Relaxed structures from a DFT study of interstitial H near the interface of SiO2 on the polar faces of 4H-SiC

They can include metastable forms and reference structures, such as a clean host or a free molecule. Learned potentials proposed many of the starting structures, and made any amorphous part.

A periodic cell (C91H9O63Si120, charge +1), relaxed in r2SCAN:
283
Lattice="11.0972 0 0 -0.4268 11.089 0 -0.8096 0.6209 25.9901" pbc="T T T"
C 4.06 4.635 0.501
C 4.929 1.636 0.648
C 3.172 7.624 0.621
C 7.962 1.038 0.73
C 0.974 5.3 0.723
C 6.158 6.861 0.695
C 8.274 9.028 0.69
C 10.851 0.11 0.757
C 1.886 2.381 0.754
C 10.014 3.051 0.78
C 7.034 3.888 0.771
C 9.184 6.066 0.809
C 0.183 8.287 0.795
C 5.304 9.816 0.777
C 2.318 10.558 0.751
Si 3.624 2.899 1.233
Si 2.754 5.853 1.167
Si 6.597 2.174 1.342
Si 5.739 5.128 1.29
Si 7.854 7.32 1.345
Si 4.878 8.085 1.327
Si 1.896 8.816 1.336
Si 7.034 10.32 1.267
Si 1.46 0.66 1.373
Si 0.607 3.578 1.379
Si 8.738 4.317 1.385
Si -0.225 6.584 1.429
Si 9.983 9.498 1.369
Si 4.033 11.041 1.357
Si 9.633 1.364 1.49
C 2.752 5.843 3.122
C 6.596 2.15 3.23
C 3.62 2.898 3.161
C 5.729 5.11 3.191
C 7.877 7.319 3.228
C 4.879 8.071 3.212
C 1.906 8.804 3.226
C 7.035 10.31 3.187
C 4.035 11.035 3.237
C 1.469 0.667 3.255
C 9.603 1.387 3.326
C 0.62 3.608 3.258
C 8.736 4.355 3.258
C -0.221 6.571 3.284
C 10 9.52 3.253
Si 5.311 3.386 3.837
Si 2.341 4.125 3.817
Si 7.439 5.593 3.849
Si 4.45 6.34 3.818
Si 1.498 7.071 3.846
Si 6.593 8.57 3.831
Si 6.172 0.428 3.855
Si 3.185 1.177 3.851
Si 0.211 1.894 3.915
Si 8.3 2.631 3.885
Si 10.446 4.843 3.886
Si 9.583 7.803 3.883
Si 3.607 9.305 3.859
Si 0.619 10.025 3.873
Si 8.727 10.75 3.893
C 5.314 3.38 5.741
C 2.344 4.125 5.732
C 7.443 5.595 5.744
C 4.455 6.343 5.726
C 1.494 7.073 5.745
C 6.591 8.565 5.734
C 6.171 0.417 5.752
C 3.185 1.172 5.758
C 0.202 1.897 5.792
C 8.299 2.631 5.769
C 10.444 4.849 5.768
C 9.586 7.807 5.768
C 3.609 9.303 5.757
C 0.623 10.029 5.772
C 8.726 10.755 5.777
Si 1.483 0.668 6.399
Si 9.581 1.395 6.383
Si 6.587 2.138 6.374
Si 3.614 2.893 6.382
Si 0.641 3.628 6.378
Si 8.729 4.361 6.37
Si 5.731 5.111 6.357
Si 2.764 5.844 6.378
Si -0.215 6.579 6.368
Si 7.866 7.327 6.36
Si 4.886 8.067 6.367
Si 1.909 8.798 6.385
Si 10.012 9.532 6.396
Si 7.016 10.277 6.391
Si 4.038 11.026 6.386
C 5.729 5.113 8.246
C -0.212 6.584 8.249
C 7.864 7.334 8.24
C 1.481 0.672 8.295
C 9.58 1.393 8.261
C 6.583 2.129 8.262
C 3.615 2.887 8.287
C 0.646 3.629 8.261
C 8.732 4.359 8.252
C 2.761 5.844 8.281
C 4.888 8.066 8.268
C 1.908 8.799 8.282
C 10.014 9.538 8.286
C 7.016 10.281 8.289
C 4.036 11.022 8.288
Si 6.994 3.86 8.838
Si 9.164 6.116 8.828
Si 7.876 0.92 8.913
Si 4.885 1.654 8.935
Si 1.911 2.403 8.923
Si 10.04 3.109 8.851
Si 4.035 4.611 8.915
Si 1.054 5.349 8.908
Si 6.166 6.833 8.888
Si 3.19 7.568 8.914
Si 0.199 8.303 8.902
Si 8.299 9.047 8.903
Si 5.31 9.786 8.92
Si 2.333 10.525 8.915
Si -0.66 11.268 8.911
C 10.051 3.098 10.717
C 6.986 3.852 10.695
C 9.162 6.122 10.682
C 7.88 0.924 10.831
C 1.909 2.412 10.837
C 4.039 4.612 10.83
C 1.051 5.346 10.823
C 6.167 6.833 10.793
C 3.193 7.571 10.826
C 0.195 8.298 10.799
C 8.3 9.047 10.804
C 5.31 9.787 10.833
C 2.328 10.527 10.813
C -0.662 11.277 10.814
C 4.882 1.653 10.874
Si 8.733 4.358 11.109
Si 1.479 0.68 11.42
Si 6.608 2.167 11.449
Si 5.772 5.096 11.394
Si -0.258 6.564 11.401
Si 7.883 7.302 11.395
Si 1.898 8.8 11.423
Si 10.016 9.545 11.405
Si 7.024 10.28 11.439
Si 9.589 1.428 11.454
Si 3.602 2.904 11.496
Si 0.603 3.626 11.454
Si 2.763 5.847 11.454
Si 4.901 8.062 11.464
Si 4.021 11.001 11.479
C 8.738 4.342 12.837
C 1.488 0.683 13.298
C 5.815 5.084 13.284
C -0.286 6.536 13.31
C 7.901 7.274 13.299
C 1.879 8.799 13.305
C 10.02 9.562 13.284
C 7.025 10.277 13.334
C 9.586 1.454 13.444
C 6.621 2.177 13.396
C 0.563 3.63 13.413
C 2.78 5.861 13.365
C 4.917 8.057 13.416
C 4.019 10.984 13.421
C 3.583 2.926 13.475
Si 7.637 5.442 13.812
Si 6.179 0.423 13.941
Si 8.359 2.883 13.891
Si 10.194 4.797 13.862
Si 4.547 6.301 13.924
Si 1.418 7.074 13.903
Si 9.597 7.816 13.864
Si 0.622 10.044 13.895
Si 8.732 10.779 13.942
Si 3.174 1.161 13.969
Si 0.224 1.885 13.994
Si 5.349 3.418 13.964
Si 2.241 4.201 14.04
Si 6.66 8.525 13.972
Si 3.556 9.211 14.042
C 8.72 4.408 15.164
H 1.26 7.151 15.351
O 9.537 7.95 15.5
O 6.066 0.402 15.58
O 5.484 3.61 15.611
O 4.761 6.163 15.563
O 6.976 8.573 15.613
O 0.694 10.223 15.55
O 8.724 10.523 15.582
O 2.987 1.073 15.668
O 0.438 1.679 15.667
O 1.983 4.47 15.664
O 3.328 8.954 15.672
Si 8.478 9.005 16.143
Si 1.502 0.554 16.241
H 8.703 4.453 16.251
Si 5.163 4.917 16.519
H 4.015 1.417 16.814
H 10.325 1.783 17.032
Si 6.236 0.676 17.123
Si 2.375 5.127 17.096
O 2.411 6.741 17.11
Si 3.056 8.232 17.115
O 7.31 1.805 17.431
O 3.857 4.549 17.413
O 4.725 1.457 17.559
O 6.253 5.29 17.65
O 8.715 8.962 17.718
O 1.661 0.43 17.84
O 4.515 8.127 17.798
O 9.922 1.494 17.862
O 5.958 10.394 17.931
O 2.084 9.112 18.073
O 1.474 4.565 18.32
Si 8.573 2.152 18.411
O 8.714 3.767 18.526
O 8.919 6.476 18.72
Si 5.524 9 18.683
Si 8.373 7.986 18.957
Si 1.45 10.318 18.95
Si 4.486 2.224 19.111
O 6.757 8.046 19.07
Si 5.865 5.015 19.235
O 2.944 2.583 19.278
O 5.485 3.43 19.312
Si 8.683 5.069 19.501
O 0.031 10.021 19.638
Si 1.834 3.713 19.659
H 4.788 5.858 19.74
O 8.181 1.432 19.796
O 5.027 1.04 20.025
O 4.783 9.448 20.033
O 7.194 5.183 20.135
O 0.487 2.999 20.192
O 2.477 10.686 20.171
O 9.025 8.595 20.287
Si 4.038 10.734 20.64
O 9.777 4.87 20.662
Si 10.079 9.69 20.832
O 2.423 4.641 20.87
Si 8.673 1.165 21.309
Si -0.534 3.61 21.318
O 9.253 10.985 21.339
O 9.512 2.481 21.748
O 1.049 6.696 21.739
O -0.219 9.021 22.065
O 7.336 0.957 22.211
Si 1.653 5.254 22.179
O 4.487 10.789 22.18
O 0.415 4.22 22.498
Si 0.2 7.633 22.758
Si 5.617 11.553 23.08
O 9.97 6.794 23.197
O 2.541 5.526 23.497
O 5.236 1.592 23.865
O 1.153 7.912 24.038
O 8.843 4.458 24.091
O 4.082 3.7 24.212
O 9.78 2.036 24.314
O 5.082 5.985 24.308
O 3.944 8.182 24.26
O 6.686 8.235 24.275
O 2.39 10.113 24.324
O 8.695 10.39 24.321
O 6.14 10.622 24.269
O -0.002 11.227 24.327
O 2.624 1.575 24.357
Si 9.595 5.877 24.472
Si 3.678 5.18 24.61
Si 4.064 2.212 24.763
Si 5.326 7.508 24.819
Si 2.449 8.559 24.763
Si 7.312 9.667 24.828
Si 1.499 11.313 24.9
Si 9.634 11.627 24.886
Si 8.807 3.122 25.044
O 7.461 2.129 25.32
O -0.086 5.667 25.28
O 8.551 6.761 25.35
H 0.996 3.014 25.649
H 6.258 4.498 25.666
H -0.646 8.861 25.69
H 4.461 10.447 25.674

A periodic cell (C91H9O63Si120, net moment 1 μB), relaxed in r2SCAN:
283
Lattice="11.0972 0 0 -0.4268 11.089 0 -0.8096 0.6209 25.9901" pbc="T T T"
C 4.057 4.636 0.51
C 3.167 7.625 0.63
C 7.957 1.04 0.739
C 4.926 1.636 0.654
C 0.969 5.301 0.731
C 6.154 6.863 0.703
C 8.271 9.028 0.702
C 10.847 0.111 0.765
C 1.882 2.382 0.762
C 10.01 3.052 0.787
C 7.029 3.89 0.779
C 9.18 6.067 0.816
C 0.179 8.289 0.804
C 5.3 9.816 0.785
C 2.314 10.559 0.759
Si 3.621 2.899 1.242
Si 2.75 5.854 1.177
Si 5.735 5.13 1.3
Si 4.874 8.086 1.338
Si 1.891 8.818 1.346
Si 7.029 10.321 1.276
Si 1.456 0.661 1.383
Si 6.593 2.175 1.352
Si 0.602 3.579 1.388
Si 8.734 4.318 1.393
Si -0.229 6.585 1.438
Si 7.85 7.321 1.356
Si 9.979 9.499 1.381
Si 4.029 11.042 1.367
Si 9.629 1.365 1.498
C 2.747 5.843 3.129
C 6.591 2.151 3.238
C 3.616 2.899 3.167
C 5.725 5.112 3.198
C 7.872 7.319 3.237
C 4.875 8.072 3.22
C 1.902 8.805 3.234
C 7.031 10.312 3.195
C 4.031 11.036 3.244
C 1.465 0.668 3.262
C 9.599 1.388 3.332
C 0.615 3.609 3.265
C 8.732 4.357 3.264
C -0.225 6.572 3.291
C 9.996 9.521 3.261
Si 5.306 3.387 3.848
Si 2.337 4.126 3.828
Si 4.445 6.341 3.83
Si 6.588 8.571 3.843
Si 6.168 0.429 3.866
Si 3.181 1.179 3.862
Si 0.207 1.895 3.925
Si 8.296 2.633 3.894
Si 10.442 4.845 3.896
Si 7.435 5.595 3.86
Si 1.493 7.072 3.856
Si 9.579 7.805 3.894
Si 3.603 9.307 3.871
Si 0.615 10.027 3.885
Si 8.723 10.751 3.904
C 5.31 3.382 5.747
C 2.34 4.126 5.738
C 4.45 6.344 5.734
C 6.587 8.566 5.742
C 6.167 0.418 5.758
C 3.181 1.173 5.764
C 0.198 1.898 5.799
C 8.297 2.633 5.772
C 10.439 4.851 5.773
C 7.439 5.597 5.751
C 1.49 7.074 5.751
C 9.581 7.809 5.776
C 3.604 9.305 5.764
C 0.618 10.03 5.779
C 8.721 10.756 5.784
Si 1.479 0.67 6.413
Si 9.577 1.397 6.395
Si 6.585 2.14 6.382
Si 3.61 2.894 6.395
Si 0.636 3.631 6.388
Si 8.725 4.363 6.38
Si 5.726 5.112 6.37
Si 2.759 5.845 6.391
Si -0.22 6.58 6.38
Si 7.861 7.329 6.372
Si 4.881 8.068 6.38
Si 1.904 8.799 6.397
Si 10.008 9.534 6.409
Si 7.012 10.279 6.404
Si 4.034 11.027 6.399
C 7.858 7.336 8.248
C 1.477 0.673 8.301
C 9.576 1.395 8.268
C 6.584 2.132 8.26
C 3.611 2.888 8.293
C 0.64 3.632 8.264
C 8.728 4.362 8.257
C 5.723 5.114 8.253
C 2.756 5.844 8.289
C -0.216 6.586 8.257
C 4.883 8.067 8.275
C 1.904 8.799 8.285
C 10.009 9.539 8.293
C 7.011 10.283 8.296
C 4.032 11.024 8.294
Si 6.99 3.861 8.848
Si 9.159 6.118 8.84
Si 7.872 0.922 8.925
Si 4.888 1.656 8.946
Si 1.906 2.406 8.936
Si 10.036 3.111 8.862
Si 4.03 4.609 8.937
Si 1.049 5.349 8.921
Si 6.159 6.834 8.902
Si 3.185 7.569 8.928
Si 0.196 8.305 8.914
Si 8.293 9.05 8.916
Si 5.304 9.789 8.939
Si 2.329 10.525 8.928
Si -0.664 11.271 8.927
C 10.044 3.1 10.725
C 6.982 3.854 10.701
C 9.157 6.124 10.69
C 7.879 0.925 10.839
C 1.89 2.42 10.835
C 4.029 4.598 10.84
C 1.045 5.348 10.833
C 6.16 6.833 10.8
C 3.187 7.568 10.836
C 0.189 8.3 10.807
C 8.291 9.049 10.813
C 5.298 9.794 10.841
C 2.319 10.518 10.813
C -0.662 11.28 10.819
C 4.901 1.657 10.86
Si 8.726 4.359 11.119
Si 1.501 0.689 11.44
Si 5.758 5.091 11.402
Si -0.263 6.566 11.412
Si 7.874 7.304 11.403
Si 1.894 8.802 11.433
Si 10.012 9.55 11.411
Si 9.588 1.426 11.462
Si 6.604 2.168 11.456
Si 3.588 2.851 11.533
Si 0.599 3.627 11.465
Si 2.762 5.839 11.465
Si 4.894 8.07 11.474
Si 7.01 10.283 11.45
Si 3.99 11.036 11.507
C 8.732 4.344 12.845
C 1.437 0.672 13.315
C 5.813 5.086 13.289
C -0.292 6.537 13.319
C 7.893 7.276 13.306
C 1.874 8.803 13.317
C 10.01 9.558 13.288
C 7.021 10.28 13.346
C 6.61 2.178 13.402
C 0.559 3.631 13.429
C 2.772 5.869 13.376
C 4.913 8.052 13.424
C 4.041 10.951 13.438
C 9.573 1.458 13.451
C 3.583 2.971 13.506
Si 3.178 1.168 13.711
Si 7.63 5.444 13.817
Si 8.345 2.884 13.898
Si 10.188 4.797 13.872
Si 4.543 6.298 13.933
Si 1.413 7.078 13.912
Si 9.588 7.816 13.868
Si 0.606 10.04 13.903
Si 8.726 10.78 13.946
Si 6.173 0.421 13.974
Si 0.207 1.885 14.006
Si 5.345 3.426 13.981
Si 6.652 8.529 13.981
Si 2.24 4.212 14.062
Si 3.56 9.212 14.054
C 8.71 4.411 15.171
H 1.254 7.153 15.36
O 9.529 7.951 15.505
O 6.049 0.431 15.603
O 5.512 3.62 15.625
O 4.766 6.166 15.571
O 6.974 8.574 15.621
O 0.674 10.207 15.565
O 8.73 10.525 15.587
O 2.944 1.048 15.655
O 0.422 1.678 15.684
O 1.958 4.485 15.686
O 3.313 8.957 15.683
Si 8.475 9.011 16.149
Si 1.446 0.533 16.265
H 3.654 1.266 16.311
H 8.69 4.455 16.257
Si 5.17 4.919 16.532
H 10.344 1.806 17.078
Si 2.377 5.134 17.114
O 2.419 6.75 17.129
Si 3.063 8.241 17.129
Si 6.195 0.733 17.159
O 7.368 1.803 17.391
O 3.859 4.557 17.417
O 4.773 1.45 17.643
O 6.252 5.299 17.668
O 8.73 8.965 17.723
O 4.525 8.157 17.805
O 9.962 1.523 17.92
O 6.007 10.415 17.925
O 1.213 11.512 17.856
O 2.086 9.115 18.09
O 1.486 4.578 18.348
Si 8.575 2.158 18.411
O 8.713 3.775 18.537
O 8.924 6.483 18.727
Si 5.542 9.043 18.673
Si 8.371 7.993 18.959
Si 1.459 10.318 18.971
Si 4.519 2.201 19.1
O 6.759 8.065 19.073
O 2.967 2.588 19.286
Si 5.862 5.015 19.253
O 5.485 3.443 19.353
Si 8.681 5.076 19.507
Si 1.863 3.704 19.671
O 0.038 10.018 19.658
O 8.166 1.443 19.8
H 4.796 5.877 19.753
O 4.8 9.493 20.023
O 7.198 5.202 20.149
O 4.997 1.102 20.169
O 0.507 2.999 20.209
O 2.48 10.682 20.194
O 9.025 8.596 20.295
O 9.781 4.872 20.665
Si 4.044 10.752 20.669
Si 10.075 9.692 20.839
O 2.43 4.641 20.893
Si 8.666 1.17 21.306
Si -0.529 3.61 21.315
O 9.249 10.989 21.341
O 9.514 2.482 21.75
O 1.049 6.699 21.754
O -0.231 9.024 22.081
O 7.339 0.948 22.225
Si 1.65 5.252 22.188
O 4.5 10.727 22.218
O 0.406 4.224 22.508
Si 0.195 7.635 22.766
Si 5.616 11.541 23.086
O 9.964 6.795 23.206
O 2.53 5.522 23.516
O 5.223 1.585 23.857
O 8.834 4.46 24.101
O 1.144 7.915 24.051
O 4.089 3.703 24.226
O 9.77 2.035 24.323
O 5.077 5.989 24.316
O 3.936 8.184 24.271
O 6.677 8.244 24.282
O 2.383 10.115 24.335
O 8.698 10.384 24.333
O 6.147 10.641 24.301
O -0.005 11.234 24.335
O 2.619 1.58 24.368
Si 9.589 5.878 24.479
Si 3.674 5.181 24.619
Si 4.064 2.211 24.766
Si 5.32 7.512 24.828
Si 2.442 8.561 24.774
Si 7.311 9.671 24.841
Si 1.495 11.317 24.909
Si 9.63 11.627 24.894
Si 8.8 3.123 25.052
O 7.45 2.136 25.328
O -0.093 5.668 25.289
O 8.545 6.764 25.356
H 0.992 3.015 25.657
H 6.252 4.498 25.674
H -0.65 8.863 25.698
H 4.457 10.448 25.683

A periodic cell (C91H9O63Si120, net moment 1 μB), relaxed in r2SCAN:
283
Lattice="11.0972 0 0 -0.4268 11.089 0 -0.8096 0.6209 25.9901" pbc="T T T"
C 4.06 4.636 0.499
C 4.93 1.637 0.645
C 3.172 7.627 0.62
C 7.962 1.042 0.731
C 0.975 5.302 0.724
C 6.159 6.863 0.694
C 8.274 9.03 0.689
C 2.318 10.561 0.749
C 10.851 0.112 0.756
C 1.888 2.383 0.753
C 10.015 3.054 0.777
C 7.034 3.891 0.769
C 9.184 6.067 0.807
C 0.184 8.289 0.793
C 5.305 9.818 0.776
Si 3.626 2.9 1.236
Si 2.757 5.855 1.169
Si 6.596 2.178 1.344
Si 5.739 5.129 1.293
Si 7.855 7.323 1.346
Si 4.879 8.086 1.331
Si 1.895 8.82 1.337
Si 7.034 10.322 1.271
Si 1.46 0.663 1.376
Si 0.607 3.579 1.381
Si 8.738 4.319 1.384
Si -0.225 6.587 1.431
Si 9.983 9.499 1.372
Si 4.033 11.044 1.358
Si 9.635 1.366 1.492
C 2.753 5.843 3.121
C 6.595 2.151 3.229
C 3.62 2.899 3.161
C 5.729 5.111 3.191
C 7.877 7.32 3.228
C 4.879 8.073 3.211
C 1.906 8.805 3.224
C 7.035 10.311 3.187
C 4.036 11.037 3.235
C 1.47 0.667 3.254
C 9.603 1.389 3.325
C 0.619 3.609 3.257
C 8.736 4.356 3.256
C -0.221 6.573 3.282
C 10 9.522 3.253
Si 5.311 3.387 3.837
Si 2.34 4.126 3.82
Si 4.45 6.341 3.82
Si 1.498 7.071 3.848
Si 6.592 8.57 3.833
Si 6.173 0.428 3.858
Si 3.185 1.178 3.853
Si 0.212 1.895 3.915
Si 8.299 2.631 3.887
Si 10.447 4.844 3.888
Si 7.439 5.595 3.851
Si 9.582 7.804 3.883
Si 3.608 9.306 3.861
Si 0.62 10.026 3.875
Si 8.727 10.752 3.895
C 5.315 3.379 5.74
C 2.344 4.123 5.732
C 7.443 5.594 5.742
C 4.455 6.341 5.726
C 1.493 7.072 5.744
C 6.591 8.563 5.734
C 6.171 0.416 5.751
C 3.186 1.17 5.757
C 0.201 1.895 5.791
C 8.299 2.63 5.767
C 10.444 4.848 5.766
C 9.585 7.805 5.767
C 3.608 9.3 5.755
C 0.623 10.027 5.77
C 8.725 10.754 5.776
Si 1.483 0.667 6.401
Si 9.58 1.394 6.388
Si 6.588 2.136 6.378
Si 3.614 2.891 6.384
Si 0.64 3.627 6.381
Si 8.728 4.36 6.37
Si 5.732 5.11 6.36
Si 2.762 5.843 6.38
Si -0.216 6.576 6.371
Si 7.866 7.325 6.363
Si 4.886 8.065 6.37
Si 1.909 8.796 6.386
Si 10.011 9.531 6.397
Si 7.016 10.277 6.394
Si 4.039 11.023 6.386
C 8.732 4.36 8.249
C 5.73 5.113 8.247
C 7.865 7.333 8.242
C 1.482 0.672 8.293
C 9.58 1.394 8.264
C 6.584 2.129 8.264
C 3.615 2.888 8.286
C 0.644 3.63 8.262
C 2.761 5.844 8.28
C -0.212 6.584 8.25
C 4.889 8.066 8.268
C 1.909 8.799 8.28
C 10.013 9.538 8.283
C 7.016 10.281 8.289
C 4.037 11.022 8.286
Si 6.998 3.861 8.846
Si 9.163 6.113 8.836
Si 7.877 0.92 8.919
Si 4.884 1.653 8.939
Si 1.912 2.403 8.925
Si 10.037 3.113 8.859
Si 4.036 4.612 8.918
Si 1.054 5.349 8.912
Si 6.167 6.833 8.893
Si 3.19 7.568 8.916
Si 0.2 8.305 8.904
Si 8.3 9.049 8.905
Si 5.311 9.786 8.921
Si 2.333 10.526 8.917
Si -0.659 11.268 8.913
C 10.048 3.104 10.723
C 6.991 3.855 10.701
C 9.162 6.119 10.689
C 7.883 0.928 10.835
C 1.912 2.414 10.834
C 4.039 4.615 10.827
C 1.051 5.347 10.825
C 6.17 6.834 10.795
C 3.194 7.572 10.827
C 0.198 8.3 10.795
C 8.3 9.051 10.801
C 5.312 9.789 10.834
C 2.33 10.528 10.813
C -0.659 11.277 10.809
C 4.883 1.651 10.868
Si 8.733 4.359 11.137
Si 1.479 0.682 11.42
Si 5.775 5.092 11.403
Si -0.262 6.567 11.407
Si 7.89 7.303 11.401
Si 1.898 8.802 11.422
Si 10.018 9.545 11.403
Si 7.028 10.283 11.438
Si 9.597 1.434 11.461
Si 6.606 2.175 11.457
Si 3.608 2.904 11.494
Si 0.6 3.624 11.462
Si 2.763 5.846 11.452
Si 4.904 8.062 11.465
Si 4.022 11.004 11.476
C 8.735 4.34 12.868
C 1.494 0.679 13.299
C 5.814 5.083 13.288
C -0.286 6.539 13.308
C 7.904 7.278 13.299
C 1.881 8.795 13.306
C 10.022 9.565 13.283
C 7.028 10.278 13.335
C 9.592 1.453 13.438
C 6.618 2.177 13.397
C 0.565 3.629 13.414
C 2.778 5.859 13.364
C 4.918 8.055 13.418
C 4.022 10.982 13.421
C 3.582 2.924 13.472
Si 7.633 5.449 13.844
Si 6.183 0.425 13.938
Si 8.359 2.871 13.931
Si 10.201 4.801 13.889
Si 4.546 6.298 13.922
Si 1.414 7.07 13.902
Si 9.598 7.818 13.852
Si 0.623 10.043 13.891
Si 8.735 10.784 13.94
Si 3.177 1.161 13.962
Si 0.225 1.884 13.981
Si 5.348 3.416 13.951
Si 2.242 4.196 14.036
Si 6.663 8.524 13.97
Si 3.558 9.21 14.036
C 8.727 4.412 15.194
H 1.259 7.145 15.35
O 9.541 7.953 15.495
O 6.06 0.396 15.579
O 5.468 3.603 15.609
O 4.741 6.161 15.567
O 6.976 8.577 15.615
O 0.7 10.219 15.55
O 8.728 10.524 15.582
O 2.992 1.072 15.671
O 0.437 1.675 15.664
O 2.007 4.455 15.668
O 3.33 8.956 15.673
Si 8.482 9.005 16.134
Si 1.502 0.554 16.233
H 8.715 4.462 16.28
Si 5.163 4.914 16.51
H 3.998 1.408 16.794
H 10.304 1.761 17
Si 6.226 0.676 17.118
Si 2.383 5.124 17.093
O 2.408 6.738 17.115
Si 3.055 8.228 17.108
O 7.292 1.807 17.444
O 3.866 4.556 17.429
O 4.71 1.453 17.549
O 6.256 5.284 17.644
O 8.718 8.96 17.713
O 1.661 0.428 17.836
O 9.913 1.493 17.845
O 4.512 8.122 17.799
O 5.95 10.395 17.933
O 2.085 9.107 18.072
O 1.478 4.566 18.319
Si 8.568 2.148 18.403
O 8.714 3.761 18.536
O 8.917 6.473 18.723
Si 5.521 8.999 18.677
Si 8.372 7.986 18.949
Si 1.451 10.316 18.942
Si 4.482 2.219 19.096
O 6.757 8.047 19.067
Si 5.859 5.01 19.224
O 2.941 2.578 19.279
O 5.48 3.425 19.312
Si 8.676 5.066 19.502
O 0.032 10.021 19.635
Si 1.833 3.712 19.655
H 4.786 5.856 19.734
O 8.191 1.423 19.791
O 5.024 1.037 20.015
O 4.782 9.444 20.032
O 7.186 5.18 20.131
O 0.483 3.003 20.189
O 2.476 10.683 20.167
O 9.023 8.596 20.281
Si 4.038 10.732 20.633
O 9.768 4.872 20.667
Si 10.08 9.687 20.827
O 2.422 4.636 20.87
Si 8.675 1.162 21.305
Si -0.538 3.611 21.316
O 9.257 10.982 21.341
O 9.512 2.479 21.746
O 1.05 6.692 21.737
O -0.218 9.017 22.059
O 7.336 0.956 22.204
Si 1.653 5.25 22.179
O 4.488 10.79 22.172
O 0.413 4.218 22.496
Si 0.203 7.631 22.757
Si 5.617 11.555 23.076
O 9.972 6.794 23.195
O 2.54 5.52 23.496
O 5.232 1.594 23.856
O 1.158 7.913 24.033
O 8.847 4.459 24.087
O 4.088 3.702 24.21
O 9.777 2.037 24.312
O 5.079 5.99 24.303
O 3.944 8.188 24.259
O 6.683 8.24 24.272
O 2.386 10.116 24.32
O 8.694 10.394 24.318
O 6.141 10.625 24.264
O -0.002 11.232 24.325
O 2.624 1.578 24.353
Si 9.595 5.878 24.473
Si 3.678 5.18 24.613
Si 4.065 2.214 24.764
Si 5.324 7.512 24.821
Si 2.449 8.563 24.766
Si 7.311 9.671 24.829
Si 1.499 11.317 24.901
Si 9.634 11.629 24.888
Si 8.806 3.125 25.046
O 7.458 2.134 25.317
O -0.086 5.673 25.279
O 8.55 6.764 25.346
H 0.998 3.017 25.648
H 6.258 4.5 25.664
H -0.647 8.863 25.688
H 4.462 10.45 25.674
